Relaxed structures: P4/mmm Ba2Nb5O9(001) on F-43m SiC(110)

3 cells of Ba2Nb5O9(001) on 4 of SiC(110), with [110] along [1-10]; the film is strained by +4.4% and −1.6% in the plane and −0.7% along its normal. The learned potential PET-MAD placed the film on the substrate, for up to three pairs of terminations. DFT then relaxed up to 6 Å on each side of the interface, with the rest of the substrate held and the rest of the film rigid, and the same atoms of each slab alone.

The interface (6 Ba, 48 C, 15 Nb, 27 O and 48 Si atoms), relaxed in r2SCAN+rVV10:
144
Lattice="-6.1523 0 0 -3.0762 -8.7007 0 0 0 43.2" pbc="T T F"
C -6.155 -7.572 7.04
C -3.079 -7.572 7.04
C -6.155 -3.221 7.04
C -3.079 -3.221 7.04
Si -7.694 -6.748 7.278
Si -4.618 -6.748 7.278
Si -4.618 -2.398 7.278
Si -1.542 -2.398 7.278
Si -6.154 -8.698 8.509
Si -3.077 -8.698 8.509
C -7.692 -5.41 8.547
C -4.616 -5.41 8.547
Si -6.153 -4.348 8.509
Si -3.077 -4.348 8.509
C -4.616 -1.059 8.547
C -1.54 -1.059 8.547
C -6.154 -7.616 10.091
C -3.078 -7.616 10.091
Si -7.692 -6.528 10.118
Si -4.616 -6.528 10.118
C -6.154 -3.266 10.091
C -3.078 -3.266 10.091
Si -4.616 -2.178 10.118
Si -1.539 -2.178 10.118
Si -6.153 -8.698 11.632
Si -3.077 -8.698 11.632
C -7.692 -5.434 11.636
C -4.616 -5.434 11.636
Si -6.153 -4.348 11.632
Si -3.077 -4.348 11.632
C -4.616 -1.084 11.636
C -1.54 -1.084 11.636
C -6.152 -7.613 13.171
C -3.076 -7.613 13.171
Si -7.69 -6.526 13.171
Si -4.614 -6.526 13.171
C -6.152 -3.263 13.171
C -3.076 -3.263 13.171
Si -4.614 -2.175 13.171
Si -1.538 -2.175 13.171
C -7.69 -5.438 14.709
C -4.614 -5.438 14.709
Si -6.152 -4.35 14.709
Si -3.076 -4.35 14.709
C -4.614 -1.088 14.709
C -1.538 -1.088 14.709
Si -3.076 0 14.709
Si 0 0 14.709
C -6.152 -7.613 16.247
C -3.076 -7.613 16.247
Si -7.69 -6.526 16.247
Si -4.614 -6.526 16.247
C -6.152 -3.263 16.247
C -3.076 -3.263 16.247
Si -4.614 -2.175 16.247
Si -1.538 -2.175 16.247
C -7.69 -5.438 17.785
C -4.614 -5.438 17.785
Si -6.152 -4.35 17.785
Si -3.076 -4.35 17.785
C -4.614 -1.088 17.785
C -1.538 -1.088 17.785
Si -3.076 0 17.785
Si 0 0 17.785
C -6.153 -7.609 19.311
C -3.076 -7.608 19.311
Si -7.69 -6.514 19.325
Si -4.614 -6.514 19.328
C -6.152 -3.262 19.338
C -3.077 -3.261 19.337
Si -4.615 -2.176 19.335
Si -1.538 -2.182 19.324
Si -3.07 -0.011 20.829
Si -0.006 -0.01 20.829
C -7.691 -5.426 20.855
C -4.614 -5.41 20.864
Si -6.155 -4.338 20.895
Si -3.075 -4.337 20.894
C -4.615 -1.101 20.883
C -1.538 -1.109 20.863
C -6.129 -7.581 22.326
C -3.101 -7.58 22.326
Si -7.691 -6.533 22.391
Si -4.615 -6.498 22.395
Si -1.539 -2.19 22.435
C -6.157 -3.261 22.508
C -3.072 -3.263 22.507
Si -4.614 -2.168 22.486
Si -3.045 -0.068 23.72
Si -0.034 -0.068 23.72
C -7.691 -5.529 23.898
C -4.614 -5.427 23.923
C -1.539 -1.082 23.947
C -4.616 -0.943 23.89
Si -6.204 -4.484 23.982
Si -3.025 -4.484 23.983
Nb -7.694 -8.231 25.715
O -6.188 -3.852 25.651
O -3.042 -3.851 25.65
Nb -1.541 -2.185 25.968
O -6.128 -6.838 26.147
O -3.101 -6.838 26.145
Nb -4.616 -5.565 26.081
O -6.178 -0.896 26.178
O -3.057 -0.896 26.177
Nb -6.153 -3.89 27.949
O -7.694 -5.34 28.034
Nb -3.078 -3.892 27.954
O -4.615 -2.445 28.039
O -4.617 -8.247 28.229
Nb -6.136 -6.792 28.165
Nb -3.107 -6.793 28.166
Nb -6.187 -1.012 28.156
Nb -3.037 -1.012 28.153
Nb -4.618 -5.321 30.031
Nb -1.541 -2.467 30.045
Nb -7.692 -8.244 30.108
O -6.156 -3.898 30.081
O -3.08 -3.896 30.085
O -6.168 -6.777 30.273
O -3.067 -6.779 30.273
O -6.142 -1.013 30.273
O -3.09 -1.01 30.272
Ba -4.611 -8.241 32.065
Ba -7.687 -5.341 32.065
Ba -4.611 -2.44 32.065
O -7.699 -8.245 32.213
O -4.623 -5.345 32.213
O -1.547 -2.445 32.213
Nb -7.691 -8.241 34.18
O -6.157 -6.796 34.191
O -3.077 -6.789 34.191
Nb -4.615 -5.341 34.18
O -6.153 -3.889 34.191
O -3.08 -3.896 34.191
Nb -1.539 -2.441 34.18
O -6.157 -0.995 34.191
O -3.077 -0.989 34.191
Ba -4.603 -8.241 35.974
Ba -7.679 -5.341 35.974
Ba -4.603 -2.44 35.974
O -7.708 -8.249 36.136
O -4.632 -5.348 36.136
O -1.556 -2.448 36.136

The strained slab of P4/mmm Ba2Nb5O9(001) alone (6 Ba, 15 Nb and 27 O atoms), relaxed in r2SCAN+rVV10:
48
Lattice="-6.1523 0 0 -3.0762 -8.7007 0 0 0 24" pbc="T T F"
O -6.154 -6.776 6.968
O -3.077 -6.776 6.968
O -6.153 -3.876 6.967
O -3.078 -3.876 6.967
O -6.154 -0.975 6.967
O -3.077 -0.976 6.968
Nb -7.691 -8.226 7.07
Nb -4.615 -5.326 7.069
Nb -1.538 -2.426 7.069
Nb -6.152 -6.776 9.004
Nb -3.079 -6.775 9.003
Nb -6.155 -3.875 9.003
Nb -3.076 -3.876 9.003
Nb -6.151 -0.976 9.003
Nb -3.08 -0.975 9.003
O -4.615 -8.227 9.078
O -7.691 -5.327 9.078
O -4.615 -2.427 9.078
Nb -7.692 -8.227 11.011
Nb -4.616 -5.327 11.011
Nb -1.54 -2.427 11.011
O -6.154 -6.776 11.141
O -3.077 -6.775 11.145
O -6.153 -3.875 11.145
O -3.078 -3.876 11.141
O -6.154 -0.976 11.141
O -3.077 -0.975 11.145
Ba -4.61 -8.225 12.989
Ba -7.686 -5.325 12.989
Ba -4.61 -2.425 12.989
O -7.699 -8.229 13.137
O -4.622 -5.329 13.137
O -1.546 -2.429 13.137
Nb -7.69 -8.226 15.104
O -6.156 -6.78 15.116
O -3.076 -6.773 15.115
Nb -4.614 -5.326 15.104
O -6.152 -3.873 15.115
O -3.08 -3.88 15.116
Nb -1.538 -2.425 15.104
O -6.156 -0.98 15.116
O -3.076 -0.973 15.115
Ba -4.602 -8.225 16.898
Ba -7.678 -5.325 16.898
Ba -4.602 -2.425 16.898
O -7.707 -8.233 17.061
O -4.631 -5.333 17.061
O -1.555 -2.433 17.061

The interface (6 Ba, 48 C, 15 Nb, 27 O and 48 Si atoms), relaxed in r2SCAN+rVV10:
144
Lattice="-6.1523 0 0 -3.0762 -8.7007 0 0 0 43.2" pbc="T T F"
C -6.155 -7.572 6.668
C -3.079 -7.572 6.668
C -6.155 -3.221 6.668
C -3.079 -3.221 6.668
Si -7.694 -6.748 6.906
Si -4.618 -6.748 6.906
Si -4.618 -2.398 6.906
Si -1.542 -2.398 6.906
Si -6.154 -8.698 8.137
Si -3.077 -8.698 8.137
Si -6.153 -4.348 8.137
Si -3.077 -4.348 8.137
C -7.692 -5.41 8.175
C -4.616 -5.41 8.175
C -4.616 -1.059 8.175
C -1.54 -1.059 8.175
C -6.154 -7.616 9.719
C -3.078 -7.616 9.719
Si -7.692 -6.528 9.746
Si -4.616 -6.528 9.746
C -6.154 -3.266 9.719
C -3.078 -3.266 9.719
Si -4.616 -2.178 9.746
Si -1.539 -2.178 9.746
Si -6.153 -8.698 11.26
Si -3.077 -8.698 11.26
C -7.692 -5.434 11.264
C -4.616 -5.434 11.264
Si -6.153 -4.348 11.26
Si -3.077 -4.348 11.26
C -4.616 -1.084 11.264
C -1.54 -1.084 11.264
C -6.152 -7.613 12.799
C -3.076 -7.613 12.799
Si -7.69 -6.526 12.799
Si -4.614 -6.526 12.799
C -6.152 -3.263 12.799
C -3.076 -3.263 12.799
Si -4.614 -2.175 12.799
Si -1.538 -2.175 12.799
C -7.69 -5.438 14.337
C -4.614 -5.438 14.337
Si -6.152 -4.35 14.337
Si -3.076 -4.35 14.337
C -4.614 -1.088 14.337
C -1.538 -1.088 14.337
Si -3.076 0 14.337
Si 0 0 14.337
C -6.152 -7.613 15.875
C -3.076 -7.613 15.875
Si -7.69 -6.526 15.875
Si -4.614 -6.526 15.875
C -6.152 -3.263 15.875
C -3.076 -3.263 15.875
Si -4.614 -2.175 15.875
Si -1.538 -2.175 15.875
C -7.69 -5.438 17.413
C -4.614 -5.438 17.413
Si -6.152 -4.35 17.413
Si -3.076 -4.35 17.413
C -4.614 -1.088 17.413
C -1.538 -1.088 17.413
Si -3.076 0 17.413
Si 0 0 17.413
C -3.077 -7.607 18.948
C -6.152 -7.609 18.956
Si -7.689 -6.522 18.956
Si -4.616 -6.521 18.955
C -6.153 -3.258 18.951
C -3.076 -3.26 18.953
Si -4.613 -2.171 18.955
Si -1.539 -2.171 18.955
C -7.687 -5.447 20.507
C -4.618 -5.444 20.503
Si -6.153 -4.355 20.471
Si -3.076 -4.36 20.476
C -4.613 -1.09 20.501
C -1.539 -1.09 20.503
Si -6.152 -0.002 20.467
Si -3.077 -0.006 20.482
C -3.079 -7.585 22.024
C -3.078 -3.252 22.033
C -6.152 -3.232 22.022
C -6.152 -7.613 22.053
Si -7.681 -6.516 22.096
Si -4.626 -6.517 22.084
Si -4.612 -2.163 22.079
Si -1.542 -2.167 22.078
Si -6.159 -0.243 23.246
Si -3.078 -4.599 23.302
Si -6.153 -4.538 23.3
Si -3.075 -0.237 23.355
C -7.668 -5.416 23.631
C -4.638 -5.421 23.615
C -4.626 -1.083 23.631
C -1.531 -1.097 23.642
Ba -5.823 -6.24 26.284
Ba -2.705 -3.152 26.307
O -3.066 -6.406 26.545
O -6.125 -3.346 26.485
Ba -5.828 -0.485 26.453
O -3.043 -0.353 26.531
Nb -2.816 -6.219 28.375
O -7.535 -4.816 28.37
O -4.446 -4.759 28.372
Nb -5.889 -3.368 28.362
O -4.457 -1.935 28.377
O -1.393 -1.843 28.377
Nb -2.822 -0.396 28.409
O -7.529 -7.654 28.471
O -4.482 -7.721 28.48
O -6.051 -3.346 30.345
O -2.98 -6.222 30.373
O -2.989 -0.465 30.38
Ba -5.973 -6.237 30.466
Ba -2.894 -3.338 30.456
Ba -5.969 -0.438 30.465
O -7.561 -7.694 32.355
O -4.484 -7.694 32.357
O -7.56 -4.794 32.357
O -4.485 -4.794 32.355
O -4.484 -1.893 32.357
O -1.409 -1.893 32.355
Nb -2.945 -6.243 32.479
Nb -6.021 -3.343 32.479
Nb -2.945 -0.443 32.479
O -6.021 -6.243 34.416
O -2.945 -3.343 34.416
O -6.021 -0.442 34.416
Nb -7.553 -7.696 34.511
Nb -4.484 -7.693 34.513
Nb -7.56 -4.793 34.513
Nb -4.477 -4.796 34.511
Nb -4.484 -1.893 34.513
Nb -1.401 -1.895 34.511
Nb -2.939 -6.236 36.439
Nb -6.016 -3.335 36.439
Nb -2.939 -0.435 36.439
O -7.555 -7.691 36.555
O -4.484 -7.691 36.556
O -7.561 -4.791 36.556
O -4.479 -4.79 36.555
O -4.484 -1.891 36.556
O -1.403 -1.89 36.555

The strained slab of P4/mmm Ba2Nb5O9(001) alone (6 Ba, 15 Nb and 27 O atoms), relaxed in r2SCAN+rVV10:
48
Lattice="-6.1523 0 0 -3.0762 -8.7007 0 0 0 24" pbc="T T F"
O -2.96 -6.253 6.956
O -6.037 -3.353 6.956
O -2.96 -0.452 6.956
Ba -6.028 -6.25 7.083
Ba -2.951 -3.35 7.083
Ba -6.028 -0.45 7.083
O -7.57 -7.701 8.882
O -4.495 -7.703 8.881
Nb -2.955 -6.251 8.896
O -7.571 -4.803 8.881
O -4.494 -4.801 8.882
Nb -6.031 -3.351 8.896
O -4.495 -1.902 8.881
O -1.418 -1.901 8.882
Nb -2.955 -0.451 8.896
O -2.957 -6.251 10.861
O -6.034 -3.351 10.861
O -2.957 -0.451 10.861
Ba -6.031 -6.252 11.038
Ba -2.955 -3.352 11.038
Ba -6.031 -0.452 11.038
O -7.572 -7.703 12.865
O -4.494 -7.703 12.867
O -7.57 -4.802 12.867
O -4.495 -4.802 12.865
O -4.494 -1.902 12.867
O -1.419 -1.902 12.865
Nb -2.955 -6.252 12.989
Nb -6.031 -3.352 12.989
Nb -2.955 -0.452 12.989
O -6.031 -6.252 14.926
O -2.955 -3.351 14.926
O -6.031 -0.451 14.926
Nb -7.564 -7.705 15.021
Nb -4.495 -7.702 15.023
Nb -7.571 -4.802 15.023
Nb -4.487 -4.804 15.021
Nb -4.495 -1.902 15.023
Nb -1.411 -1.904 15.021
Nb -2.95 -6.244 16.949
Nb -6.026 -3.344 16.949
Nb -2.95 -0.444 16.949
O -7.566 -7.699 17.065
O -4.495 -7.7 17.066
O -7.571 -4.8 17.066
O -4.49 -4.799 17.065
O -4.495 -1.899 17.066
O -1.413 -1.899 17.065
